Relaxed structures from a DFT study of the reaction GeH2(g) → GeH2* (addition to dangling bonds; the Ge atom bridges the two sites) at neighbouring atoms of two dimers in one row (bare Ge and bare Ge) on clean Si(001)-2×1

They can include metastable forms and reference structures, such as a clean host or a free molecule. Learned potentials proposed many of the starting structures, and made any amorphous part.

A slab (Ge3H36Si110), relaxed in r2SCAN+rVV10 with the first 64 atoms held:
149
Lattice="15.3748 0 0 0 15.3748 0 0 0 25" pbc="T T F"
H 1.922 0.789 6
H 5.766 0.789 6
H 9.609 0.789 6
H 13.453 0.789 6
H 1.922 3.055 6
H 5.766 3.055 6
H 9.609 3.055 6
H 13.453 3.055 6
H 1.922 4.633 6
H 5.766 4.633 6
H 9.609 4.633 6
H 13.453 4.633 6
H 1.922 6.899 6
H 5.766 6.899 6
H 9.609 6.899 6
H 13.453 6.899 6
H 1.922 8.476 6
H 5.766 8.476 6
H 9.609 8.476 6
H 13.453 8.476 6
H 1.922 10.742 6
H 5.766 10.742 6
H 9.609 10.742 6
H 13.453 10.742 6
H 1.922 12.32 6
H 5.766 12.32 6
H 9.609 12.32 6
H 13.453 12.32 6
H 1.922 14.586 6
H 5.766 14.586 6
H 9.609 14.586 6
H 13.453 14.586 6
Si 1.922 1.922 6.968
Si 5.766 1.922 6.968
Si 9.609 1.922 6.968
Si 13.453 1.922 6.968
Si 1.922 5.766 6.968
Si 5.766 5.766 6.968
Si 9.609 5.766 6.968
Si 13.453 5.766 6.968
Si 1.922 9.609 6.968
Si 5.766 9.609 6.968
Si 9.609 9.609 6.968
Si 13.453 9.609 6.968
Si 1.922 13.453 6.968
Si 5.766 13.453 6.968
Si 9.609 13.453 6.968
Si 13.453 13.453 6.968
Si 0 1.922 8.327
Si 3.844 1.922 8.327
Si 7.687 1.922 8.327
Si 11.531 1.922 8.327
Si 0 5.766 8.327
Si 3.844 5.766 8.327
Si 7.687 5.766 8.327
Si 11.531 5.766 8.327
Si 0 9.609 8.327
Si 3.844 9.609 8.327
Si 7.687 9.609 8.327
Si 11.531 9.609 8.327
Si 0 13.453 8.327
Si 3.844 13.453 8.327
Si 7.687 13.453 8.327
Si 11.531 13.453 8.327
Si 3.903 -0.001 9.685
Si 15.344 0 9.691
Si 3.865 3.846 9.692
Si 7.631 3.848 9.695
Si 11.53 3.85 9.701
Si 15.308 3.843 9.682
Si 3.9 7.679 9.67
Si 7.668 7.683 9.676
Si 11.605 7.675 9.669
Si 15.363 7.685 9.683
Si 3.859 11.538 9.677
Si 7.637 11.533 9.677
Si 11.573 11.545 9.667
Si 15.321 11.535 9.677
Si 7.671 15.373 9.694
Si 11.568 15.367 9.704
Si 1.945 0.002 10.939
Si 1.889 3.843 10.94
Si 1.955 7.685 10.94
Si 9.649 7.66 10.908
Si 1.897 11.532 10.94
Si 9.611 11.562 10.907
Si 9.568 3.871 10.993
Si 9.614 15.352 10.997
Si 5.792 -0.001 11.147
Si 13.42 3.839 11.142
Si 5.779 7.665 11.116
Si 13.485 7.682 11.133
Si 5.737 11.545 11.118
Si 13.442 11.544 11.131
Si 5.745 3.851 11.159
Si 13.463 15.37 11.157
Si 9.711 9.611 12.128
Si 1.918 1.922 12.269
Si 9.593 1.926 12.296
Si 1.917 5.764 12.268
Si 9.548 5.808 12.33
Si 1.943 9.608 12.266
Si 9.592 13.414 12.333
Si 1.912 13.455 12.265
Si 13.455 5.762 12.546
Si 5.75 9.604 12.468
Si 13.49 9.613 12.516
Si 5.759 1.92 12.558
Si 13.441 1.924 12.563
Si 5.772 5.775 12.58
Si 5.754 13.447 12.559
Si 13.429 13.449 12.571
Si 7.865 9.599 13.48
Si 11.45 9.615 13.71
Si 3.731 1.814 13.808
Si 11.411 1.823 13.83
Si 0.103 2.027 13.805
Si 7.777 2.025 13.826
Si 0.105 5.653 13.809
Si 11.42 5.82 13.794
Si 3.731 5.875 13.803
Si 3.766 9.501 13.799
Si 0.124 9.715 13.791
Si 0.098 13.341 13.803
Si 11.391 13.485 13.835
Si 3.725 13.566 13.8
Si 7.773 5.743 13.902
Si 7.747 13.366 13.877
Si 2.854 3.846 14.544
Si 0.997 7.685 14.533
Si 2.865 11.527 14.529
Si 0.987 15.37 14.537
Si 8.682 0.012 14.58
Si 10.481 3.831 14.568
Ge 8.358 7.846 15.025
Si 10.803 7.755 14.988
Ge 8.419 11.323 15.04
Si 10.861 11.494 14.983
Si 10.898 15.353 15.234
Si 3.211 0 15.27
Si 0.629 3.838 15.266
Si 8.269 3.854 15.26
Si 3.223 7.691 15.261
Si 0.641 11.525 15.255
H 11.379 7.778 16.364
H 11.399 11.423 16.373
H 6.086 9.618 16.702
Ge 7.623 9.594 16.674
H 8.14 9.597 18.12

A slab (Ge3H34Si110), relaxed in r2SCAN+rVV10 with the first 64 atoms held:
147
Lattice="15.3748 0 0 0 15.3748 0 0 0 25" pbc="T T F"
H 1.922 0.789 6
H 5.766 0.789 6
H 9.609 0.789 6
H 13.453 0.789 6
H 1.922 3.055 6
H 5.766 3.055 6
H 9.609 3.055 6
H 13.453 3.055 6
H 1.922 4.633 6
H 5.766 4.633 6
H 9.609 4.633 6
H 13.453 4.633 6
H 1.922 6.899 6
H 5.766 6.899 6
H 9.609 6.899 6
H 13.453 6.899 6
H 1.922 8.476 6
H 5.766 8.476 6
H 9.609 8.476 6
H 13.453 8.476 6
H 1.922 10.742 6
H 5.766 10.742 6
H 9.609 10.742 6
H 13.453 10.742 6
H 1.922 12.32 6
H 5.766 12.32 6
H 9.609 12.32 6
H 13.453 12.32 6
H 1.922 14.586 6
H 5.766 14.586 6
H 9.609 14.586 6
H 13.453 14.586 6
Si 1.922 1.922 6.968
Si 5.766 1.922 6.968
Si 9.609 1.922 6.968
Si 13.453 1.922 6.968
Si 1.922 5.766 6.968
Si 5.766 5.766 6.968
Si 9.609 5.766 6.968
Si 13.453 5.766 6.968
Si 1.922 9.609 6.968
Si 5.766 9.609 6.968
Si 9.609 9.609 6.968
Si 13.453 9.609 6.968
Si 1.922 13.453 6.968
Si 5.766 13.453 6.968
Si 9.609 13.453 6.968
Si 13.453 13.453 6.968
Si 0 1.922 8.327
Si 3.844 1.922 8.327
Si 7.687 1.922 8.327
Si 11.531 1.922 8.327
Si 0 5.766 8.327
Si 3.844 5.766 8.327
Si 7.687 5.766 8.327
Si 11.531 5.766 8.327
Si 0 9.609 8.327
Si 3.844 9.609 8.327
Si 7.687 9.609 8.327
Si 11.531 9.609 8.327
Si 0 13.453 8.327
Si 3.844 13.453 8.327
Si 7.687 13.453 8.327
Si 11.531 13.453 8.327
Si 3.903 -0.001 9.685
Si 15.345 0 9.689
Si 3.865 3.846 9.692
Si 7.628 3.848 9.693
Si 15.309 3.843 9.68
Si 11.527 3.85 9.7
Si 3.902 7.678 9.67
Si 7.672 7.683 9.68
Si 11.603 7.675 9.67
Si 15.364 7.685 9.682
Si 3.86 11.538 9.675
Si 7.64 11.533 9.681
Si 11.572 11.544 9.668
Si 15.322 11.535 9.677
Si 7.668 15.372 9.693
Si 11.565 15.367 9.705
Si 1.944 0.001 10.939
Si 1.888 3.842 10.939
Si 1.957 7.685 10.939
Si 9.653 7.654 10.92
Si 1.898 11.532 10.939
Si 9.615 11.558 10.917
Si 9.564 3.871 10.991
Si 9.61 15.351 10.997
Si 5.791 0.002 11.147
Si 13.42 3.84 11.137
Si 5.78 7.663 11.116
Si 13.487 7.683 11.13
Si 5.737 11.547 11.117
Si 13.443 11.545 11.129
Si 5.744 3.851 11.158
Si 13.464 15.373 11.152
Si 9.71 9.607 12.142
Si 1.914 1.921 12.268
Si 9.587 1.926 12.288
Si 1.917 5.764 12.266
Si 9.547 5.802 12.343
Si 1.946 9.609 12.265
Si 9.589 13.411 12.34
Si 1.914 13.454 12.265
Si 13.463 5.763 12.54
Si 5.744 9.605 12.463
Si 13.501 9.614 12.511
Si 5.76 1.923 12.559
Si 13.441 1.926 12.557
Si 5.772 5.772 12.583
Si 5.753 13.451 12.558
Si 13.437 13.452 12.566
Si 7.852 9.597 13.479
Si 11.475 9.618 13.719
Si 3.729 1.816 13.805
Si 11.408 1.834 13.812
Si 0.098 2.027 13.805
Si 7.778 2.036 13.828
Si 0.106 5.655 13.807
Si 11.439 5.819 13.798
Si 3.73 5.873 13.802
Si 3.766 9.502 13.798
Si 0.129 9.717 13.79
Si 0.101 13.343 13.803
Si 11.405 13.507 13.83
Si 3.725 13.566 13.799
Si 7.769 5.734 13.91
Si 7.743 13.371 13.88
Si 2.846 3.846 14.541
Si 0.998 7.686 14.532
Si 2.866 11.528 14.53
Si 0.987 15.372 14.536
Si 8.678 0.019 14.575
Si 10.49 3.841 14.565
Si 10.788 7.75 14.946
Si 10.844 11.509 14.925
Ge 8.344 7.842 15.024
Ge 8.412 11.325 15.038
Si 10.897 15.372 15.222
Si 3.21 0.002 15.265
Si 0.621 3.84 15.265
Si 8.28 3.854 15.277
Si 3.223 7.69 15.257
Si 0.642 11.526 15.255
H 6.098 9.625 16.721
Ge 7.634 9.593 16.68
H 8.167 9.597 18.12
